Relaxed structures from a DFT study of As on O's site in SiO2 (P3221)

They can include metastable forms and reference structures, such as a clean host or a free molecule. Learned potentials proposed many of the starting structures, and made any amorphous part.

A periodic cell (AsO95Si48, charge +2, net moment 1 μB), relaxed in HSE06:
144
Lattice="-12.2981 4.2602 0 -2.4596 -12.7805 0 7.3788 4.2602 10.8321" pbc="T T T"
Si -6.062 -10.536 0.019
Si -8.615 -6.386 0.038
Si -8.443 2.359 0.079
O -11.899 2.417 0.479
O -4.598 -10.311 0.633
O -2.145 -6.145 0.645
O -11.991 -6.032 0.582
O -4.314 -1.746 0.636
O -7.165 -6.075 0.658
O -7.009 2.638 0.732
O -2.141 -11.014 1.136
O -4.648 -6.728 1.12
O -11.972 -2.505 1.124
O -9.603 -6.909 1.201
O -6.663 -2.623 1.216
O -4.588 1.741 1.196
O -9.475 1.855 1.205
O -1.958 -2.449 1.298
Si -3.585 -10.756 1.802
Si -11.049 -6.514 1.798
Si -6.086 -6.493 1.787
Si -1.141 -6.531 1.84
Si -10.984 2.049 1.758
Si -8.08 -2.398 1.867
Si -3.425 -2.209 1.916
Si -6.007 2.068 1.87
O -8.973 -3.637 2.276
O -11.419 0.629 2.391
O -6.525 -7.853 2.516
O -4.01 -3.571 2.541
O -6.598 0.695 2.476
O -1.61 0.68 2.539
O -1.569 -7.886 2.576
O -11.682 -7.772 2.558
O -10.905 -5.299 2.848
O -3.525 -9.59 2.912
O -5.989 -5.298 2.864
O -1.034 -5.342 2.903
O -8.317 -1.194 2.86
O 1.231 -1.059 2.883
O -3.472 -1.051 3.038
O -5.884 3.134 3.059
Si -9.95 -4.199 3.493
Si -2.618 -8.494 3.645
Si -5.055 -4.214 3.593
Si -0.088 -4.212 3.551
Si -7.523 0.03 3.604
Si -7.446 -8.468 3.681
Si 2.146 0.026 3.655
Si -2.53 0.077 3.713
O -10.842 -3.014 4.098
O -3.566 -7.337 4.237
O -6.059 -3.07 4.151
O -1 -3.037 4.15
O -8.657 1.02 4.154
O -8.422 -7.339 4.28
O -3.385 1.241 4.431
O 1.216 1.078 4.46
O -9.007 -4.806 4.64
O -9.198 3.544 4.718
O -4.232 -4.876 4.814
O 0.782 -4.848 4.751
O -6.632 -0.598 4.783
O -1.801 -9.163 4.865
O -1.633 -0.594 4.873
O -4.043 3.737 4.864
Si 1.286 -6.256 5.347
Si -8.664 2.156 5.31
Si -3.699 -6.265 5.434
Si -8.53 -6.163 5.372
Si -6.117 -2.011 5.376
Si -1.133 -2.03 5.399
Si 1.206 2.273 5.544
Si -3.603 2.362 5.566
O -7.137 2.308 5.78
O -4.644 -1.836 5.992
O -2.259 -6.041 6.122
O -7.101 -5.887 6.058
O -9.592 -1.794 6.063
O 0.278 -1.794 6.127
O 2.678 2.542 6.119
O 0.219 -6.838 6.418
O -2.186 -2.668 6.442
O -2.247 2.637 6.442
O -7.122 -2.535 6.517
O -7.11 6.168 6.514
O -4.709 -6.819 6.569
O 2.738 -2.573 6.562
O -4.702 1.867 6.631
O 0.243 1.904 6.825
Si -3.633 -2.433 7.093
Si -6.24 2.034 7.079
Si -1.171 -6.564 7.175
Si -6.155 -6.505 7.205
Si -8.562 -2.291 7.199
Si 3.754 2.047 7.216
Si 1.309 -2.299 7.254
Si -1.213 1.976 7.458
O -4.193 -3.788 7.747
O -1.699 -7.98 7.846
O 3.307 0.61 7.791
O -4.329 4.91 7.794
O 3.23 -7.924 7.868
O 0.781 -3.662 7.916
O -6.649 0.691 7.858
O -6.432 3.33 8.032
O -1.719 0.604 8.072
O 3.834 -5.421 8.339
O -3.508 -1.357 8.283
O -6.026 -5.486 8.444
O -1.017 -5.512 8.385
O 1.442 -1.149 8.384
O 3.824 3.11 8.431
Si -5.444 4.328 8.797
O -1.055 2.993 8.916
Si -5.074 -4.314 8.994
Si -2.728 -0.214 9.041
Si -7.551 -0.017 8.992
Si 2.431 -0.03 8.977
Si 2.31 -8.518 9.053
Si -0.152 -4.316 9.05
Si 0.077 4.302 9.185
O -3.868 0.831 9.548
O -5.98 -3.154 9.636
O 1.555 1.162 9.647
O -6.202 5.472 9.618
O 1.355 -7.377 9.67
O -1.142 -3.201 9.673
O 3.794 -3.178 9.673
O -0.903 5.373 9.849
O -4.684 3.401 9.888
O -4.066 -4.881 10.129
O -6.582 -0.645 10.12
O 3.365 -0.639 10.139
O 0.767 -4.894 10.238
O 5.705 3.686 10.239
O -1.841 -0.738 10.27
O 1.034 3.635 10.28
Si -4.077 2.086 10.489
As -1.868 2.876 10.737
Si -6.074 -2.022 10.783
Si 3.773 -2.045 10.811
Si 1.643 2.232 10.831
Si 6.246 2.288 10.822

A periodic cell (AsO95Si48, net moment 1 μB), relaxed in HSE06:
144
Lattice="-12.2981 4.2602 0 -2.4596 -12.7805 0 7.3788 4.2602 10.8321" pbc="T T T"
Si -6.107 -10.517 0.011
Si -3.672 -6.264 0.018
Si -8.565 -6.25 0.006
Si -6.001 -2.029 0.012
As -9.414 -1.041 0.44
O -12.002 2.453 0.501
O -4.527 -1.793 0.611
O -4.657 -10.285 0.665
O -12.029 -5.98 0.668
O -7.128 -5.994 0.677
O -2.245 -6.026 0.71
O -7.06 2.564 0.703
O -2.191 -10.993 1.138
O -9.58 -6.786 1.137
O -12.133 -2.7 1.129
O -9.538 1.885 1.097
O -4.687 -6.769 1.158
O -6.89 -2.62 1.23
O -2.107 -2.495 1.192
O -4.64 1.715 1.161
Si -11.018 2.04 1.707
Si -3.641 -10.79 1.81
Si -1.228 -6.569 1.833
Si -11.019 -6.518 1.802
Si -6.12 -6.497 1.827
Si -3.573 -2.274 1.821
Si -6.077 1.983 1.838
Si -8.342 -2.381 1.912
O -11.557 -7.9 2.424
O -8.966 -3.775 2.429
O -11.483 0.639 2.356
O -6.636 -7.876 2.47
O -1.782 -7.903 2.522
O -4.088 -3.65 2.481
O -6.641 0.601 2.455
O -1.671 0.598 2.451
O -1.018 -5.422 2.942
O 1.269 -1.092 2.859
O -3.595 -9.702 3
O -10.908 -5.43 2.987
O -6.007 -5.373 2.979
O -3.542 -1.144 2.972
O -5.964 3.073 3.018
O -8.211 -1.413 3.205
Si -0.082 -4.262 3.539
Si -7.518 -8.536 3.643
Si -9.942 -4.302 3.606
Si -5.047 -4.257 3.632
Si -2.594 -0.016 3.624
Si -10.045 4.238 3.555
Si -2.687 -8.56 3.673
Si -7.467 -0.069 3.672
O -10.843 -3.114 4.21
O -1.019 -3.131 4.192
O -8.577 0.971 4.208
O -8.465 -7.419 4.309
O -3.631 -7.444 4.34
O -5.953 -3.09 4.272
O -3.51 1.126 4.293
O 1.364 1.112 4.265
O 0.884 -4.865 4.68
O -9.122 3.515 4.658
O -1.723 -9.182 4.805
O -9.033 -4.906 4.792
O -4.146 -4.919 4.796
O -1.661 -0.66 4.773
O -6.462 -0.532 4.849
O -4.083 3.644 4.775
Si -8.593 2.149 5.311
Si -8.528 -6.282 5.449
Si 1.364 -6.244 5.359
Si -6.013 -1.97 5.433
Si -1.118 -2.048 5.379
Si 1.293 2.225 5.429
Si -3.592 2.262 5.436
Si -3.652 -6.295 5.472
O -7.08 2.331 5.812
O -9.499 -1.757 6.045
O 0.325 -1.799 6.044
O -7.085 -6.05 6.118
O -2.18 -6.078 6.083
O -4.546 -1.763 6.05
O -2.147 2.502 6.098
O 2.751 2.488 6.053
O 0.323 -6.703 6.499
O -2.115 -2.608 6.517
O -7.036 -2.466 6.58
O 2.78 -2.518 6.566
O 0.305 1.708 6.594
O -4.63 1.812 6.588
O -7.089 6.027 6.598
O -4.638 -6.762 6.659
Si -6.145 2.039 7.086
Si -1.107 -6.51 7.207
Si -3.552 -2.327 7.181
Si 1.328 -2.269 7.215
Si -8.5 -2.235 7.214
Si 3.756 2.026 7.228
Si -6.093 -6.523 7.299
Si -1.128 2.028 7.253
O -4.148 -3.681 7.806
O -1.51 -7.906 7.9
O -9.023 -3.603 7.885
O 0.83 -3.635 7.898
O 3.25 0.648 7.879
O -6.604 0.725 7.891
O -1.675 0.686 7.947
O -6.282 3.347 8.014
O -4.154 4.895 7.985
O -1.054 -5.369 8.348
O 1.388 -1.127 8.35
O -0.992 3.204 8.347
O -6.018 -5.384 8.438
O 3.856 -5.356 8.352
O -3.433 -1.237 8.351
O 3.828 3.176 8.354
Si -5.339 4.29 8.904
Si 2.299 -8.472 9.018
Si -5.058 -4.231 9.018
Si -0.141 -4.238 9.035
Si -7.532 0.047 9.02
Si -2.627 -0.03 9.027
Si 2.312 0.006 9.016
Si -0.035 4.301 9.042
O 1.356 -7.325 9.638
O -3.722 1.001 9.596
O -6.19 5.483 9.569
O -0.912 5.53 9.617
O -5.976 -3.075 9.658
O -1.076 -3.08 9.651
O 3.802 -3.113 9.686
O 1.376 1.15 9.65
O -4.758 3.379 10.08
O 0.737 -4.865 10.234
O -4.07 -4.795 10.16
O -6.6 -0.588 10.173
O -1.711 -0.595 10.227
O 3.216 -0.62 10.195
O 0.844 3.625 10.226
O 5.645 3.692 10.219
Si -3.929 2.149 10.707
Si -6.089 -1.967 10.826
Si 6.171 2.281 10.787
Si -1.095 6.608 10.806

A periodic cell (AsO95Si48, net moment 1 μB), relaxed in HSE06:
144
Lattice="-12.2981 4.2602 0 -2.4596 -12.7805 0 7.3788 4.2602 10.8321" pbc="T T T"
Si -11.013 -2.008 0.024
Si -6.053 -2.028 0.04
Si -13.493 -6.295 0.1
O -4.564 -10.293 0.634
O -11.981 -6.069 0.604
O -2.151 -6.046 0.637
O -9.547 -1.763 0.634
O -11.986 2.461 0.636
O -7.031 2.591 0.553
O -7.077 -6 0.672
O -4.618 -1.782 0.72
O -9.526 -6.782 1.148
O -9.474 1.845 1.056
O -4.6 1.808 1.131
O -4.615 -6.761 1.161
O -12.007 -2.521 1.191
O -7.083 -2.52 1.174
O -2.146 -2.489 1.152
O -2.116 -10.836 1.386
Si -10.916 1.987 1.744
Si -6.071 2.059 1.738
Si -10.982 -6.533 1.784
Si -6.06 -6.504 1.82
Si -1.164 -6.499 1.824
Si -8.542 -2.255 1.791
Si -3.574 -2.266 1.85
Si -3.637 -10.711 1.879
O -11.304 0.533 2.334
O -9.043 -3.638 2.438
O -6.649 0.685 2.351
O -11.497 -7.901 2.453
O -6.577 -7.88 2.472
O -1.727 -7.827 2.537
O -4.049 -3.655 2.512
O -1.685 0.668 2.472
O -10.926 -5.391 2.923
O -1.061 -5.304 2.903
O 1.44 -1.18 2.933
O -8.49 -1.107 2.919
O -6.005 3.149 2.924
O -3.676 -9.575 3.019
O -5.957 -5.388 2.982
O -3.48 -1.153 3.014
Si -0.032 -4.211 3.482
Si -7.558 0.053 3.525
Si -7.529 -8.514 3.608
Si -9.996 -4.256 3.579
Si -5.024 -4.258 3.647
Si -2.58 0.021 3.644
Si -9.966 4.241 3.606
Si -2.67 -8.497 3.665
O -0.819 -2.889 3.954
O -8.465 -7.372 4.247
O -10.926 -3.092 4.187
O -5.956 -3.093 4.245
O -8.484 1.177 4.207
O -3.544 1.128 4.299
O 1.373 1.1 4.252
O -3.606 -7.387 4.351
O 0.756 -4.857 4.734
O -6.611 -0.575 4.661
O -1.726 -9.189 4.771
O -9.087 -4.879 4.757
O -4.131 -4.886 4.842
O -1.58 -0.536 4.785
O -9.029 3.65 4.781
O -4.166 3.621 4.777
Si -0.941 -1.936 5.264
Si -8.565 -6.257 5.406
Si 1.275 -6.249 5.357
Si -6.12 -1.935 5.352
Si 1.27 2.217 5.412
Si -8.494 2.264 5.4
Si -3.623 2.261 5.444
Si -3.666 -6.279 5.511
O -9.595 -1.73 6.039
O 0.505 -1.686 5.959
O -7.021 2.473 6.012
O -7.127 -6.014 6.086
O -4.713 -1.582 6.051
O -2.17 2.525 6.087
O 2.714 2.488 6.067
O -2.212 -6.127 6.177
O 0.279 -6.807 6.488
O -7.152 -2.45 6.474
O -7.119 6.016 6.549
O 2.865 -2.505 6.611
O 0.266 1.701 6.565
O -4.601 1.761 6.625
O -4.69 -6.717 6.672
As -1.999 -3.261 6.756
Si -8.579 -2.247 7.175
Si 1.388 -2.247 7.197
Si -6.079 1.97 7.223
Si -1.173 1.974 7.23
Si 3.738 2.005 7.214
Si -6.172 -6.55 7.27
Si -1.112 -6.608 7.256
Si -3.903 -2.202 7.298
O -9.061 -3.642 7.821
O 0.839 -3.627 7.831
O -6.611 0.585 7.846
O -4.213 4.809 7.833
O -1.579 -8.012 7.882
O -4.767 -3.427 7.89
O -1.733 0.601 7.86
O 3.244 0.625 7.873
O 3.807 -5.416 8.358
O -3.682 -1.087 8.439
O 1.396 -1.147 8.377
O -6.064 3.068 8.406
O -1.049 3.073 8.405
O 3.833 3.127 8.368
O -6.181 -5.513 8.507
O -0.917 -5.541 8.453
Si 2.332 -8.528 9.004
Si -0.055 -4.292 9.01
Si -7.529 -0.048 9.013
Si -2.648 -0.012 9.039
Si 2.33 -0.013 9.034
Si -5.119 4.211 9.03
Si -0.097 4.207 9.035
Si -5.312 -4.301 9.112
O -1.005 5.398 9.618
O 1.416 -7.389 9.673
O -1.003 -3.188 9.706
O 3.855 -3.174 9.695
O -3.549 1.13 9.711
O 1.409 1.117 9.711
O -6.031 5.366 9.673
O -4.089 -4.872 10.002
O -6.239 -3.346 10.007
O -6.585 -0.722 10.133
O -1.68 -0.688 10.137
O 5.732 3.616 10.148
O 0.927 -4.855 10.158
O 3.272 -0.656 10.17
O -4.172 3.614 10.19
O 0.807 3.61 10.226
Si -1.092 6.569 10.721
Si 1.361 -6.254 10.816
Si -1.13 -2.035 10.827
Si 3.775 -2.033 10.828
Si 6.235 2.243 10.817
